Relaxed structures: amorphous Ge10As5Te85

A learned potential made each cell by melting and quenching, and DFT then relaxed it at 0 K.

A cell of the glass, with its volume free (As4Ge10Te83), relaxed in r2SCAN+rVV10:
97
Lattice="15.1978 0 0 0 15.1978 0 0 0 15.1978" pbc="T T T"
Te 14.969 2.994 0.093
Te 2.594 5.878 0.056
Te 2.148 1.609 0.221
Te 9.033 0.376 0.252
Te 6.721 7.875 0.263
Te 13.795 11.516 0.264
Te 2.012 10.16 0.541
Te 6.553 5.116 1.126
Te 11.64 2.405 1.199
Te 12.867 6.617 1.321
Ge 10.644 13.916 1.468
Te 7.102 12.029 1.593
Te 8.979 8.606 1.65
Te 5.756 2.052 1.85
Te 12.911 15.094 1.873
Te 3.207 2.801 2.616
Te 4.467 7.273 2.681
Te 4.917 13.401 2.72
Te 3.57 9.906 2.839
Te 13.934 8.503 3.042
Te 1.688 14.538 3.121
Te 12.675 3.904 3.289
Te 11.912 10.358 3.324
Te 0.116 12.335 3.729
Te 9.517 13.057 3.736
Te 0.682 5.329 4.128
Ge 8.219 8.655 4.181
Te 6.077 0.153 4.271
Te 10.101 4.826 4.322
Te 8.82 2.366 4.4
Ge 3.101 6.242 4.723
Te 14.19 1.542 4.99
Te 7.426 6.259 4.972
Te 6.392 10.292 5.083
Te 4.473 4.08 5.358
Te 10.499 9.176 5.421
Te 1.663 10.774 5.386
Te 11.366 14.243 5.464
Te 2.569 15.13 5.729
Ge 0.317 3.561 6.035
Te 12.416 6.382 6.466
Te 9.882 1.085 6.616
Te 3.181 7.881 6.742
Te 14.316 8.347 6.823
Te 6.503 13.961 6.87
Te 0.079 14.948 6.891
Ge 2.623 3.508 7.132
Ge 5.604 9.094 7.386
Te 7.254 6.952 7.626
Te 6.223 1.337 7.842
Te 13.621 4.272 7.784
Te 1.025 11.718 8.003
Te 3.674 12.675 8.039
As 9.908 9.093 8.555
Te 11.275 11.4 8.585
Te 3.585 1.572 8.67
Te 2.233 5.528 8.749
Te 12.685 0.916 9.07
Te 10.306 4.327 9.437
Te 9.342 13.876 9.396
Te 14.077 8.839 9.517
Te 7.936 10.472 9.628
Te 0.825 3.358 10.051
Te 3.549 8.997 10.199
Te 11.308 7.929 10.546
Ge 10.907 2.099 10.642
Te 6.182 4.092 10.574
Te 4.412 11.909 10.712
Te 14.227 12.385 10.664
Te 6.483 8.369 10.887
Te 8.581 0.906 11.029
As 11.879 11.226 11.128
Ge 8.569 4.863 11.323
Te 5.441 14.604 11.303
Te 13.956 15.063 11.337
Te 15.102 6.056 11.772
Te 10.448 13.412 11.927
Te 2.424 2.609 12.209
Te 8.95 7.32 12.205
Te 4.885 5.848 12.251
Te 12.408 2.339 12.793
Te 2.929 8.621 12.856
Te 7.94 11.967 12.885
Te 1.782 12.704 12.929
Te 12.253 5.124 13.307
Te 14.977 8.418 13.308
Te 8.586 3.309 13.421
Ge 1.139 4.467 13.555
Te 5.231 10.758 13.648
Te 5.204 15.055 13.978
Te 12.272 8.195 14.239
As 4.678 4.433 14.537
Te 15.139 13.832 14.716
Ge 7.365 13.691 14.769
Te 11.113 11.979 14.881
As 3.462 12.277 14.91
Te 10.051 4.941 15.156

A cell of the glass, with its volume free (As6Ge10Te86), relaxed in r2SCAN+rVV10:
102
Lattice="15.4054 0 0 0 15.4054 0 0 0 15.4054" pbc="T T T"
Te 14.612 6.348 0.072
Te 13.097 3.2 0.415
Te 4.433 15.395 0.578
Te 1.481 12.137 0.799
Te 11.906 0.722 0.929
Ge 0.079 2.642 1.4
Te 7.259 12.284 1.58
Te 0.443 0.055 1.708
Te 5.881 4.431 1.698
As 9.105 14.174 1.729
Te 4.83 8.542 1.758
Te 9.103 10.308 2.079
Te 7.721 0.895 2.402
Te 0.136 7.365 2.465
Te 11.436 7.598 2.628
Te 13.849 10.435 2.82
Te 3.281 11.88 2.849
Te 6.599 6.769 3.015
Te 3.54 3.854 3.056
Te 12.866 13.012 3.114
Te 9.766 5.396 3.19
As 13.771 5.584 3.385
Te 3.988 14.539 3.477
Te 11.508 3.323 3.835
Te 0.198 3.574 3.865
Te 10.012 13.792 4.192
Te 3.318 8.884 4.816
Te 5.85 10.148 4.921
Te 9.144 10.749 4.949
Te 0.52 0.564 4.952
Te 4.293 2.059 5.068
Te 7.285 14.559 5.317
Te 13.179 0.726 5.405
Te 14.959 9.751 5.452
Te 13.357 6.467 5.848
Te 0.773 13.239 5.803
Te 6.626 3.375 5.933
Te 8.375 8.19 6.076
Ge 12.057 4.227 6.237
Te 1.87 5.708 6.342
As 4.187 6.898 6.289
Te 12.767 13.007 6.274
Te 3.462 13.822 6.299
Te 12.542 10.251 6.71
Ge 7.66 1.135 6.928
Te 10.173 1.461 7.448
Te 13.67 2.547 7.461
Te 5.852 11.193 7.581
Te 9.925 4.366 7.709
Te 10.473 7.458 7.75
Te 2.849 10.467 8.156
Te 0.247 9.324 8.449
Ge 3.982 8.111 8.504
Ge 0.947 6.751 8.577
Te 2.656 2.725 8.729
Te 6.425 4.94 8.709
Te 0.575 12.931 8.849
Te 13.261 13.633 8.948
Te 9.818 13.913 9.019
Te 6.378 0.604 9.243
Te 6.313 8.994 9.262
Te 14.263 5.437 9.543
Ge 5.083 2.892 9.607
Te 9.574 11.169 9.806
As 2.402 0.46 9.971
Te 2.759 6.843 10.43
Te 9.578 8.067 10.381
Te 15.279 0.88 10.462
Te 4.44 12.601 10.52
As 11.769 11.471 11.209
Te 8.764 1.922 11.323
Te 6.167 6.195 11.299
Te 12.491 8.959 11.456
Ge 9.789 14.909 11.458
Te 10.472 5.627 11.707
Te 0.027 12.356 11.732
Te 12.365 15.136 11.944
Te 15.24 9.663 11.99
Te 15.368 5.257 12.057
Te 4.749 3.463 12.176
Te 5.34 14.417 12.41
Te 3.542 10.661 12.481
Te 3.199 1.072 12.55
As 8.067 5.014 12.714
Te 0.294 2.488 12.824
Te 10.928 2.819 12.861
Te 6.361 10.132 13.224
Ge 10.475 11.618 13.349
Te 8.638 13.504 13.282
Te 3.52 6.879 13.901
Te 9.272 9.458 14.151
Te 0.122 14.957 14.346
Ge 12.901 14.644 14.466
Ge 5.713 8.05 14.694
Te 3.898 12.958 14.695
Te 7.779 6.422 14.92
Te 2.323 9.238 14.912
Te 7.449 1.679 15.149
Te 9.552 3.5 15.249
Te 12.244 12.227 15.221
Te 1.785 3.86 15.275
Te 12.061 7.687 15.351

A cell of the glass, with its volume free (As4Ge10Te83), relaxed in r2SCAN+rVV10:
97
Lattice="15.1966 0 0 0 15.1966 0 0 0 15.1966" pbc="T T T"
Ge 8.338 3.712 0.028
Te 10.793 11.547 0.04
As 0.273 3.781 0.117
Te 14.426 14.016 0.058
Te 14.929 6.499 0.242
Te 9.207 6.172 0.507
Te 14.707 11.285 0.77
Te 3.251 8.489 0.872
Te 10.79 0.223 1.045
Te 8.145 14.566 1.128
Te 11.71 8.643 1.444
Te 6.4 2.782 1.52
Ge 3.089 5.036 1.96
Te 4.367 11.583 1.952
Te 13.393 3.387 2.102
Te 5.048 14.302 2.31
Te 4.816 6.896 2.521
Te 6.681 10.292 2.633
As 10.39 10.323 2.968
Te 14.295 0.936 3.096
Te 3.422 2.754 3.104
Te 10.495 3.022 3.121
Te 0.768 5.797 3.056
Te 8.308 6.644 3.094
Te 12.172 12.294 3.058
Te 1.075 8.627 3.268
Te 12.543 6.992 3.582
Te 7.779 2.655 4.003
Ge 10.405 5.463 4.07
Te 8.735 13.526 4.388
Ge 6.203 14.055 4.674
Te 0.263 13.294 4.87
Te 5.124 4.376 5.15
Te 10.777 8.903 5.239
Ge 6.09 10.153 5.206
Te 13.448 11.494 5.474
Te 0.034 2.073 5.587
Te 1.928 9.504 5.73
As 6.079 0.978 6.01
Te 4.861 12.286 6.028
Te 4.455 8.293 6.18
Te 12.853 4.008 6.399
Te 6.985 6.4 6.367
Te 3.512 0.596 6.492
Te 2.746 5.042 6.483
Te 8.42 9.93 6.602
Ge 14.453 14.983 6.577
Te 10.501 5.624 6.712
Te 11.861 14.721 6.685
Te 8.68 12.801 7.088
Te 9.035 2.901 7.331
Ge 11.485 1.994 7.472
Te 14.041 7.692 7.653
Ge 2.983 2.822 7.847
Te 7.796 0.355 8.042
Te 15.043 11.624 8.522
Te 0.572 2.421 8.8
Te 0.417 14.762 8.935
Te 7.455 6.222 9.115
Te 1.228 7.65 9.085
Te 12.205 8.65 9.416
Te 6.036 10.728 9.367
Te 3.235 10.892 9.389
Te 12.492 11.556 9.394
Te 4.739 3.015 9.74
Te 4.694 14.753 9.847
Te 12.312 4.783 9.914
Te 12.121 2.023 10.04
Te 4.919 5.785 10.014
Te 9.088 10.16 10.657
Te 8.329 12.786 10.652
Te 1.198 5.61 10.897
As 2.998 13.077 11.038
Te 7.707 2.206 11.45
Te 10.684 14.031 11.799
Te 3.657 8.568 11.913
Ge 5.574 10.301 11.882
Te 10.493 5.073 12.091
Te 14.663 9.439 12.104
Te 6.205 0.016 12.24
Te 11.954 11.704 12.44
Te 1.78 0.369 12.456
Te 14.57 14.031 12.532
Te 14.226 6.678 12.554
Te 11.024 7.629 12.849
Te 7.631 9.116 12.982
Te 14.164 3.224 13.123
Te 6.913 4.347 13.054
Te 4.498 12.384 13.113
Te 1.253 10.417 13.966
Te 4.149 2.484 14.067
Te 5.153 7.606 14.142
Te 10.328 2.053 14.167
Te 2.758 4.897 14.447
Ge 12.01 4.214 14.493
Te 8.133 12.088 14.847
Te 2.007 0.892 15.155

A cell of the glass, with its volume free (As6Ge10Te86), relaxed in r2SCAN+rVV10:
102
Lattice="15.429 0 0 0 15.429 0 0 0 15.429" pbc="T T T"
Te 0.249 4.106 0.169
Te 15.3 13.544 0.397
Te 5.425 4.335 0.544
Te 6.685 8.604 0.817
Te 8.216 13.405 0.928
Te 5.532 15.157 0.868
Te 10.22 11.293 1.098
Ge 4.238 7.703 1.301
Te 14.205 9.399 1.479
Te 4.449 12.578 1.498
Te 11.154 5.264 1.573
Te 15.305 7.004 2.195
Te 11.533 1.517 2.315
Ge 12.247 14.414 2.282
As 4.133 5.5 2.503
Te 2.319 1.209 2.615
Te 3.011 9.601 2.664
Te 7.99 4.009 2.84
Te 6.895 10.388 2.976
Te 14.61 13.822 3.152
Te 9.913 7.666 3.275
Te 0.184 2.705 3.359
Te 10.593 12.689 3.443
Te 13.481 5.608 3.933
Te 6.303 6.065 3.873
Te 4.441 2.421 4.068
Te 4.511 13.436 4.186
Te 4.713 8.855 4.843
Ge 11.894 1.527 4.852
Ge 11.887 7.441 4.952
Te 8.642 9.5 5.047
Te 7.812 0.277 5.143
Te 7.038 12.916 5.148
Te 1.74 5.438 5.348
Te 12.84 9.887 5.349
Te 1.41 11.259 5.262
Te 8.39 3.406 5.574
Te 14.392 1.531 5.703
Te 11.123 3.799 5.895
Te 0.064 8.996 6.129
Te 10.375 15.136 6.069
Te 1.654 15.183 6.177
Te 3.172 3.279 6.32
Te 2.922 7.547 6.694
Te 13.212 13.009 6.689
Ge 0.354 13.01 6.863
Te 4.037 14.228 7.164
As 11.326 6.836 7.335
Te 7.597 6.347 7.846
Te 11.209 9.447 7.784
Te 6.713 10.643 8.025
Te 13.81 6.752 8.152
Te 14.343 4.034 8.357
Te 9.492 12.516 8.381
As 12.789 0.32 8.453
Te 8.616 2.437 8.718
Te 5.8 2.275 9.243
Te 2.407 10.323 9.238
Te 15.324 0.472 9.276
Ge 7.253 8.435 9.36
Te 0.893 12.697 9.404
Te 2.834 4.804 9.617
Te 11.878 13.56 9.697
Te 2.796 1.91 9.87
Ge 8.277 4.777 9.855
Te 3.599 14.217 9.976
Te 11.693 2.084 10.122
Te 6.308 15.089 10.185
Te 9.58 8.862 10.597
Ge 8.844 11.393 10.645
Te 10.607 5.535 10.805
Te 6.28 11.746 10.868
Te 14.258 3.972 11.131
Te 5.341 8.044 11.127
Te 14.249 9.304 11.127
Te 1.106 5.679 11.518
As 6.488 4.462 11.619
Te 10.535 15.341 11.557
Te 1.552 9.75 11.76
As 14.769 0.73 11.913
Te 1.729 1.724 12.621
Te 15.178 13.667 12.702
Te 8.033 2.8 12.928
Te 9.754 12.4 12.874
Te 6.9 6.773 13.004
Ge 10.099 4.398 13.127
Te 13.018 10.604 13.17
Te 2.88 14.258 13.211
Te 13.557 6.821 13.539
Te 5.52 15.372 13.476
Te 7.154 11.831 13.748
Te 12.078 2.893 13.905
Te 3.725 11.556 13.925
Te 3.366 4.717 14.148
Te 2.618 7.514 14.682
Te 9.578 6.28 14.844
As 12.43 8.683 14.94
Te 0.024 1.399 15.075
Te 12.479 14.1 15.115
Te 9.719 15.336 15.129
Ge 13.157 4.881 15.285
Te 1.38 10.47 15.337

A cell of the glass, with its volume free (As4Ge10Te84), relaxed in r2SCAN+rVV10:
98
Lattice="15.1613 0 0 0 15.1613 0 0 0 15.1613" pbc="T T T"
Te 2.286 1.992 0.094
Te 13.123 10.338 0.059
Te 4.3 11.206 0.361
Te 5.534 5.014 0.513
Te 9.956 9.777 0.499
Te 6.329 15.081 0.525
Te 11.002 3.032 0.68
Te 13.729 15.061 0.701
Te 2.035 5.317 0.834
As 10.673 5.671 0.807
Te 7.521 8.286 0.98
Te 1.475 8.055 1.27
Te 13.001 6.619 1.752
Te 6.818 12.615 2.037
Te 8.7 2.165 2.059
Te 9.525 13.192 2.226
Te 14.276 3.979 2.325
Te 0.782 1.556 2.435
Te 12.742 11.026 2.776
Te 2.815 14.087 2.831
Te 1.014 11.134 2.989
Te 4.804 1.461 3.08
Te 5.93 4.14 3.099
Te 9.274 5.976 3.052
As 3.596 11.463 3.173
Te 4.778 8.511 3.384
Te 11.035 8.843 3.387
Te 7.271 9.785 3.461
Te 9.771 0.365 3.82
Te 2.992 5.174 3.901
Te 0.515 8.48 3.884
Te 0.23 5.238 4.629
Te 13.683 1.238 4.755
Te 10.795 4.29 4.787
Te 2.986 2.373 5.146
Te 11.963 12.634 5.498
Te 14.628 13.996 5.685
Te 2.578 14.61 5.682
Te 12.368 7.969 5.797
Te 4.067 8.755 6.12
Te 3.86 11.53 6.077
Te 7.929 6.993 6.195
Te 7.49 2.504 6.489
Ge 10.449 6.244 6.509
Te 8.751 13.265 6.525
Te 10.823 0.383 7.249
Te 12.83 2.522 7.285
Te 14.935 10.213 7.345
Te 6.228 14.451 7.464
Ge 7.165 4.88 7.577
Te 4.587 5.163 7.749
Te 1.255 6.245 7.693
Te 10.448 9.793 7.75
Ge 12.594 11.308 7.671
Te 0.514 1.682 8.138
Te 3.302 0.739 8.453
As 9.127 1.991 8.491
Te 13.822 6.284 8.553
Te 1.441 12.095 8.782
Te 5.352 12.173 8.765
Te 2.433 8.422 9.022
Te 9.18 11.966 8.952
Te 10.56 6.096 9.116
Ge 4.545 7.017 9.651
Te 6.416 8.853 9.672
Te 7.817 0.171 9.946
Te 12.622 12.742 9.876
Te 7.915 4.735 10.085
Te 11.821 3.259 10.153
Te 5.271 3.358 10.424
Te 0.905 3.222 10.457
Ge 14.903 11.768 10.738
Te 2.941 14.284 10.712
As 12.463 8.74 10.773
Ge 13.921 4.827 10.9
Te 5.563 13.058 11.614
Te 0.133 0.394 11.726
Te 14.829 9.332 11.722
Te 10.699 10.567 11.758
Te 12.117 0.998 11.899
Te 4.272 5.895 12.022
Te 9.281 1.282 12.259
Ge 6.294 9.123 12.28
Te 11.948 6.924 12.687
Te 5.569 1.907 12.848
Te 3.858 8.578 13.014
Te 7.387 11.354 13.034
Te 0.288 12.94 12.98
Te 7.837 7.145 13.238
Ge 10.002 8.613 13.304
Te 0.796 5.334 13.376
Te 13.743 3.696 13.9
Te 12.122 13.614 14.002
Ge 15.101 1.433 14.185
Te 7.377 3.496 14.183
Te 9.52 14.522 14.5
Te 4.043 13.709 14.59
Ge 14.169 7.845 14.682

A cell of the glass, with its volume free (As6Ge10Te86), relaxed in r2SCAN+rVV10:
102
Lattice="15.4759 0 0 0 15.4759 0 0 0 15.4759" pbc="T T T"
Te 0.056 6.332 0.098
Te 1.053 14.321 0.529
Te 5.726 2.863 0.564
Te 8.364 10.495 0.58
Ge 13.993 14.636 1.105
Te 13.491 1.764 1.239
Te 4.963 15.394 1.278
Te 8.239 14.473 1.443
Ge 1.508 11.856 1.507
Te 13.662 9.548 1.646
As 10.149 0.761 1.854
Te 7.39 6.802 2.022
Te 2.515 1.106 2.237
Te 4.968 8.328 2.211
Te 8.718 2.882 2.486
Te 10.279 11.385 2.504
Te 4.259 3.435 2.866
Te 3.627 12.382 2.941
Te 1.699 8.639 3.093
Te 13.413 5.463 3.233
As 15.444 10.772 3.205
Te 13.38 13.438 3.334
Te 0.656 5.235 3.522
Te 9.351 7.461 3.983
Te 12.276 9.527 4.084
Ge 7.99 14.067 4.056
Te 0.658 2.546 4.323
Te 8.144 11.429 4.294
Te 10.615 3.3 4.431
Te 5.682 15.051 4.728
Te 15.442 14.73 4.762
Te 6.445 4.641 4.91
Te 5.442 8.364 4.998
Te 1.807 12.624 5.065
Ge 2.862 8.313 5.444
Te 9.858 14.957 5.665
Te 12.695 6.032 5.838
Te 14.001 8.448 5.998
Ge 9.17 1.997 6.142
Te 2.516 0.974 6.325
Te 8.518 6.1 6.282
As 6.737 2.593 6.548
Te 2.133 6.032 6.541
Te 14.52 3.095 7.133
Te 6.43 11.598 7.15
Te 10.741 11.713 7.15
Te 9.687 9.051 7.175
Te 2.177 10.114 7.22
Ge 5.705 14.128 7.175
Te 13.433 11.77 7.646
Te 3.258 14.195 8.093
Ge 0.812 1.546 8.275
Te 10.517 2.703 8.295
Te 5.746 7.938 8.251
Ge 4.522 10.248 8.405
Te 7.468 15.387 8.622
Te 12.105 0.505 8.705
Te 7.236 4.086 8.71
Ge 3.643 6.393 8.692
Te 15.393 14.57 8.81
Te 4.578 4.026 9.42
Te 14.459 6.551 9.394
Ge 14.46 3.915 9.666
Te 9.813 8.894 9.973
Te 13.579 10.314 10.021
Te 10.702 6.15 10.08
Te 8.667 11.838 10.129
Te 1.357 3.003 10.417
Te 0.768 10.96 10.584
Te 2.173 7.311 10.711
Te 3.773 0.325 10.752
Te 4.187 11.078 10.839
Te 6.132 14.347 10.788
Te 10.434 0.075 10.969
Te 11.006 12.848 11.251
Te 12.59 3.121 11.363
Te 14.567 14.71 11.42
Te 13.261 7.144 11.808
Te 8.655 6.039 11.963
Te 4.152 8.499 12.213
Te 7.089 2.265 12.475
As 0.715 12.859 12.455
Te 7.411 11.24 12.632
Te 4.415 1.878 13.113
As 13.851 4.503 13.187
Te 0.029 8.102 13.434
Te 11.114 9.626 13.461
Te 8.329 15.446 13.556
Te 9.635 4.07 13.679
Te 14.388 11.589 13.942
As 9.655 11.752 13.912
Te 4.525 14.337 14.237
Te 15.05 2.288 14.48
Te 12.694 13.702 14.48
Te 6.129 5.513 14.742
Te 3.649 6.632 14.715
Te 10.663 1.014 14.757
Te 1.823 4.319 14.777
Te 2.349 10.535 14.845
Te 11.922 5.173 14.865
Te 9.419 8.089 15.295
Te 4.839 11.641 15.302
